Relaxed structures from a DFT study of CHCHCHCHCH adsorbed on Ni-terminated δ-Ni2Si(100) (axes b < a < c)

They can include metastable forms and reference structures, such as a clean host or a free molecule. Learned potentials proposed many of the starting structures, and made any amorphous part.

A slab (C5H5Ni48Si24), relaxed in rev-vdW-DF2 with the first 32 atoms held:
82
Lattice="10.2355 0 0 -0.551 10.2207 0 0 0 22.5" pbc="T T F"
Ni 0.311 1.679 6
Ni 7.85 4.234 6
Ni 5.154 6.789 6
Ni 2.457 9.344 6
Ni 4.737 0.949 6.646
Ni 2.041 3.504 6.646
Ni 9.58 6.059 6.646
Ni 6.883 8.614 6.646
Si 9.008 0.055 6.872
Si 6.311 2.61 6.872
Si 3.615 5.165 6.872
Si 0.918 7.72 6.872
Si 2.542 1.332 7.232
Si -0.155 3.887 7.232
Si 7.384 6.443 7.232
Si 4.687 8.998 7.232
Ni 8.507 2.226 7.459
Ni 5.81 4.782 7.459
Ni 3.114 7.337 7.459
Ni 0.417 9.892 7.459
Ni 6.777 0.401 8.104
Ni 4.081 2.956 8.104
Ni 1.384 5.511 8.104
Ni 8.923 8.067 8.104
Ni 0.762 2.154 8.508
Ni 8.3 4.709 8.508
Ni 5.604 7.264 8.508
Ni 2.907 9.819 8.508
Ni 9.268 0.329 9.154
Ni 6.571 2.884 9.154
Ni 3.874 5.439 9.154
Ni 1.178 7.994 9.154
Si 4.977 1.204 9.219
Si 2.287 3.789 9.38
Si 9.84 6.334 9.375
Si 7.154 8.877 9.357
Si 8.763 2.489 9.719
Si 6.057 5.041 9.745
Si 3.35 7.577 9.793
Si 0.631 10.154 9.814
Ni 2.769 1.594 9.915
Ni 4.935 9.243 9.904
Ni 0.084 4.135 9.975
Ni 7.623 6.696 9.951
Ni 1.783 5.971 10.532
Ni 9.351 8.503 10.536
Ni 7.335 0.81 10.581
Ni 4.462 3.505 10.619
Ni 7.882 4.256 11.001
Ni 0.18 1.733 11.147
Ni 5.203 6.734 11.074
Ni 2.47 9.367 11.062
Ni 4.703 0.915 11.407
Si 6.309 2.586 11.645
Ni 2.056 3.418 11.643
Ni 9.544 6.032 11.611
Ni 6.827 8.628 11.603
Si 3.571 5.092 12.146
Si 2.544 1.276 12.236
Ni 3.083 7.302 12.221
Si 4.645 8.971 12.224
Ni 0.366 9.868 12.236
Si 8.903 0.047 12.277
Si -0.178 3.861 12.314
Si 7.353 6.445 12.28
Si 0.839 7.651 12.311
Ni 5.854 4.702 12.518
Ni 8.334 2.306 12.633
Ni 6.574 0.493 12.917
Ni 1.374 5.462 12.877
Ni 8.865 8.063 12.893
Ni 4.413 2.638 13.131
C 5.295 1.38 14.284
C 5.176 3.994 14.253
C 7.381 2.776 14.456
C 6.559 4.006 14.493
C 6.635 1.542 14.696
H 4.673 0.635 14.795
H 4.537 4.711 14.784
H 8.327 2.86 15.006
H 7.01 4.848 15.031
H 7.087 0.832 15.402

A slab (C5H5Ni48Si24), relaxed in rev-vdW-DF2 with the first 32 atoms held:
82
Lattice="10.2355 0 0 -0.551 10.2207 0 0 0 22.5" pbc="T T F"
Ni 0.311 1.679 6
Ni 7.85 4.234 6
Ni 5.154 6.789 6
Ni 2.457 9.344 6
Ni 4.737 0.949 6.646
Ni 2.041 3.504 6.646
Ni 9.58 6.059 6.646
Ni 6.883 8.614 6.646
Si 9.008 0.055 6.872
Si 6.311 2.61 6.872
Si 3.615 5.165 6.872
Si 0.918 7.72 6.872
Si 2.542 1.332 7.232
Si -0.155 3.887 7.232
Si 7.384 6.443 7.232
Si 4.687 8.998 7.232
Ni 8.507 2.226 7.459
Ni 5.81 4.782 7.459
Ni 3.114 7.337 7.459
Ni 0.417 9.892 7.459
Ni 6.777 0.401 8.104
Ni 4.081 2.956 8.104
Ni 1.384 5.511 8.104
Ni 8.923 8.067 8.104
Ni 0.762 2.154 8.508
Ni 8.3 4.709 8.508
Ni 5.604 7.264 8.508
Ni 2.907 9.819 8.508
Ni 9.268 0.329 9.154
Ni 6.571 2.884 9.154
Ni 3.874 5.439 9.154
Ni 1.178 7.994 9.154
Si 4.994 1.22 9.342
Si 9.826 6.322 9.265
Si 2.3 3.777 9.352
Si 7.14 8.881 9.356
Si 8.725 2.465 9.776
Si 6.037 5.016 9.78
Si 3.354 7.566 9.796
Si 0.642 10.148 9.785
Ni 2.774 1.581 9.92
Ni 0.087 4.138 9.927
Ni 4.917 9.238 9.913
Ni 7.621 6.688 9.953
Ni 7.171 0.808 10.52
Ni 4.476 3.383 10.528
Ni 1.821 5.947 10.586
Ni 9.329 8.528 10.551
Ni 0.347 1.774 11.046
Ni 7.914 4.303 11.044
Ni 2.498 9.379 11.039
Ni 5.223 6.817 11.067
Ni 9.623 6.082 11.475
Ni 4.71 0.922 11.574
Ni 1.978 3.555 11.586
Ni 6.896 8.528 11.586
Si 0.925 7.735 12.062
Si 2.516 1.357 12.234
Ni 8.422 2.169 12.156
Ni 5.774 4.711 12.18
Si 3.56 5.112 12.247
Ni 3.126 7.318 12.249
Si 4.701 8.97 12.235
Ni 0.392 9.922 12.214
Si 8.387 10.213 12.2
Si 6.216 2.512 12.315
Si 9.92 3.9 12.284
Si 7.457 6.275 12.345
Ni 6.748 0.338 12.883
Ni 4.031 2.931 12.886
Ni 8.985 8.094 12.927
Ni 1.343 5.604 13.03
C 0.365 3.987 14.023
C 7.932 6.816 14.084
H 0.853 3.045 14.305
H 7.084 7.285 14.601
C 9.179 7.081 14.704
C 0.274 6.443 14.765
C 0.687 5.076 14.86
H 0.95 7.095 15.331
H 9.099 7.788 15.544
H 1.468 4.893 15.61

A slab (C5H5Ni48Si24), relaxed in rev-vdW-DF2 with the first 32 atoms held:
82
Lattice="10.2355 0 0 -0.551 10.2207 0 0 0 22.5" pbc="T T F"
Ni 0.311 1.679 6
Ni 7.85 4.234 6
Ni 5.154 6.789 6
Ni 2.457 9.344 6
Ni 4.737 0.949 6.646
Ni 2.041 3.504 6.646
Ni 9.58 6.059 6.646
Ni 6.883 8.614 6.646
Si 9.008 0.055 6.872
Si 6.311 2.61 6.872
Si 3.615 5.165 6.872
Si 0.918 7.72 6.872
Si 2.542 1.332 7.232
Si -0.155 3.887 7.232
Si 7.384 6.443 7.232
Si 4.687 8.998 7.232
Ni 8.507 2.226 7.459
Ni 5.81 4.782 7.459
Ni 3.114 7.337 7.459
Ni 0.417 9.892 7.459
Ni 6.777 0.401 8.104
Ni 4.081 2.956 8.104
Ni 1.384 5.511 8.104
Ni 8.923 8.067 8.104
Ni 0.762 2.154 8.508
Ni 8.3 4.709 8.508
Ni 5.604 7.264 8.508
Ni 2.907 9.819 8.508
Ni 9.268 0.329 9.154
Ni 6.571 2.884 9.154
Ni 3.874 5.439 9.154
Ni 1.178 7.994 9.154
Si 9.819 6.314 9.219
Si 4.997 1.223 9.375
Si 2.312 3.766 9.356
Si 7.13 8.899 9.38
Si 3.37 7.599 9.719
Si 0.664 10.152 9.743
Si 8.743 2.466 9.794
Si 6.025 5.043 9.814
Ni 0.092 4.132 9.904
Ni 7.611 6.705 9.914
Ni 2.781 1.586 9.952
Ni 4.927 9.245 9.976
Ni 7.176 0.86 10.532
Ni 4.508 3.393 10.536
Ni 1.941 5.919 10.58
Ni 9.306 8.615 10.62
Ni 2.488 9.365 11.001
Ni 0.361 1.62 11.076
Ni 7.863 4.255 11.063
Ni 5.023 6.843 11.146
Ni 9.544 6.025 11.407
Ni 4.701 0.92 11.611
Ni 1.985 3.515 11.602
Si 0.915 7.695 11.647
Ni 6.899 8.528 11.644
Si 8.414 10.2 12.148
Ni 8.476 2.19 12.222
Si -0.198 3.858 12.223
Ni 5.759 4.757 12.235
Si 7.385 6.385 12.235
Si 2.51 1.332 12.281
Si 6.232 2.54 12.31
Si 3.509 5.155 12.275
Si 4.664 8.97 12.314
Ni 0.463 9.809 12.522
Ni 2.942 7.412 12.63
Ni 6.767 0.351 12.878
Ni 4.023 2.951 12.892
Ni 1.179 5.599 12.916
Ni 9.252 7.75 13.13
C -0.112 6.483 14.28
C -0.209 9.096 14.257
C 1.986 7.861 14.457
C 1.173 9.097 14.496
C 1.227 6.634 14.698
H 9.497 5.737 14.784
H 9.392 9.817 14.791
H 2.931 7.935 15.011
H 1.632 9.935 15.035
H 1.67 5.919 15.405

A slab (C5H5Ni48Si24), relaxed in rev-vdW-DF2 with the first 32 atoms held:
82
Lattice="10.2355 0 0 -0.551 10.2207 0 0 0 22.5" pbc="T T F"
Ni 0.311 1.679 6
Ni 7.85 4.234 6
Ni 5.154 6.789 6
Ni 2.457 9.344 6
Ni 4.737 0.949 6.646
Ni 2.041 3.504 6.646
Ni 9.58 6.059 6.646
Ni 6.883 8.614 6.646
Si 9.008 0.055 6.872
Si 6.311 2.61 6.872
Si 3.615 5.165 6.872
Si 0.918 7.72 6.872
Si 2.542 1.332 7.232
Si -0.155 3.887 7.232
Si 7.384 6.443 7.232
Si 4.687 8.998 7.232
Ni 8.507 2.226 7.459
Ni 5.81 4.782 7.459
Ni 3.114 7.337 7.459
Ni 0.417 9.892 7.459
Ni 6.777 0.401 8.104
Ni 4.081 2.956 8.104
Ni 1.384 5.511 8.104
Ni 8.923 8.067 8.104
Ni 0.762 2.154 8.508
Ni 8.3 4.709 8.508
Ni 5.604 7.264 8.508
Ni 2.907 9.819 8.508
Ni 9.268 0.329 9.154
Ni 6.571 2.884 9.154
Ni 3.874 5.439 9.154
Ni 1.178 7.994 9.154
Si 4.98 1.211 9.218
Si 2.279 3.791 9.369
Si 9.844 6.321 9.369
Si 7.153 8.881 9.376
Si 8.762 2.484 9.72
Si 6.044 5.03 9.781
Si 3.349 7.576 9.791
Si 0.632 10.14 9.805
Ni 2.758 1.583 9.892
Ni 7.624 6.688 9.944
Ni 4.941 9.255 9.899
Ni 0.077 4.132 10.012
Ni 4.414 3.445 10.534
Ni 1.8 5.955 10.534
Ni 9.348 8.483 10.541
Ni 7.336 0.836 10.636
Ni 5.221 6.861 11.016
Ni 0.245 1.733 11.07
Ni 7.945 4.21 11.058
Ni 2.476 9.352 11.067
Ni 4.706 0.92 11.388
Ni 2.032 3.458 11.619
Ni 9.562 6.047 11.619
Ni 6.821 8.62 11.635
Si 6.307 2.613 11.748
Si 2.521 1.308 12.2
Ni 5.785 4.786 12.168
Ni 3.137 7.26 12.218
Si 4.628 9 12.227
Ni 0.376 9.873 12.218
Si 8.367 10.155 12.238
Si 7.384 6.429 12.289
Si 0.888 7.683 12.296
Si -0.166 3.939 12.416
Si 3.564 4.993 12.382
Ni 8.448 2.103 12.608
Ni 4.269 2.708 12.948
Ni 1.408 5.538 12.886
Ni 8.9 8.033 12.919
Ni 6.485 0.509 13.006
C 9.837 2.9 13.978
H 7.046 3.55 14.147
H 0.57 2.433 14.205
C 5.061 1.554 14.276
C 7.38 2.542 14.411
C 8.766 2.303 14.662
H 4.388 0.834 14.758
C 6.362 1.58 14.81
H 9.004 1.436 15.294
H 6.622 0.911 15.644

A slab (C5H5Ni48Si24), relaxed in rev-vdW-DF2 with the first 32 atoms held:
82
Lattice="10.2355 0 0 -0.551 10.2207 0 0 0 22.5" pbc="T T F"
Ni 0.311 1.679 6
Ni 7.85 4.234 6
Ni 5.154 6.789 6
Ni 2.457 9.344 6
Ni 4.737 0.949 6.646
Ni 2.041 3.504 6.646
Ni 9.58 6.059 6.646
Ni 6.883 8.614 6.646
Si 9.008 0.055 6.872
Si 6.311 2.61 6.872
Si 3.615 5.165 6.872
Si 0.918 7.72 6.872
Si 2.542 1.332 7.232
Si -0.155 3.887 7.232
Si 7.384 6.443 7.232
Si 4.687 8.998 7.232
Ni 8.507 2.226 7.459
Ni 5.81 4.782 7.459
Ni 3.114 7.337 7.459
Ni 0.417 9.892 7.459
Ni 6.777 0.401 8.104
Ni 4.081 2.956 8.104
Ni 1.384 5.511 8.104
Ni 8.923 8.067 8.104
Ni 0.762 2.154 8.508
Ni 8.3 4.709 8.508
Ni 5.604 7.264 8.508
Ni 2.907 9.819 8.508
Ni 9.268 0.329 9.154
Ni 6.571 2.884 9.154
Ni 3.874 5.439 9.154
Ni 1.178 7.994 9.154
Si 9.819 6.318 9.229
Si 4.998 1.224 9.377
Si 2.315 3.763 9.353
Si 7.128 8.901 9.382
Si 3.38 7.603 9.696
Si 8.739 2.473 9.789
Si 6.025 5.04 9.817
Si 0.655 10.149 9.758
Ni 0.102 4.144 9.898
Ni 7.609 6.703 9.902
Ni 2.78 1.576 9.959
Ni 4.929 9.25 9.975
Ni 7.186 0.854 10.539
Ni 4.514 3.389 10.538
Ni 1.969 5.926 10.617
Ni 9.277 8.591 10.608
Ni 0.35 1.684 11.047
Ni 2.519 9.329 11.001
Ni 7.876 4.259 11.069
Ni 4.994 6.833 11.157
Ni 9.548 6.043 11.42
Ni 4.694 0.916 11.612
Ni 2.001 3.512 11.596
Si 0.945 7.698 11.631
Ni 6.887 8.516 11.648
Ni 8.472 2.182 12.235
Si -0.197 3.846 12.197
Ni 5.777 4.751 12.241
Si 7.389 6.389 12.209
Si 8.375 10.18 12.194
Si 2.509 1.341 12.298
Si 6.23 2.531 12.317
Si 3.53 5.133 12.265
Si 4.657 8.959 12.315
Ni 0.402 9.87 12.336
Ni 2.953 7.402 12.708
Ni 6.745 0.343 12.887
Ni 4.032 2.946 12.902
Ni 1.167 5.536 12.939
Ni 9.493 7.819 13.188
C 0.593 8.949 14.027
C -0.188 6.379 14.322
C 1.938 8.45 14.34
H 2.679 9.198 14.647
H 9.261 5.695 14.666
C 2.186 7.107 14.707
H 0.19 9.595 14.829
C 1.09 6.162 14.865
H 3.135 6.866 15.198
H 1.259 5.33 15.559
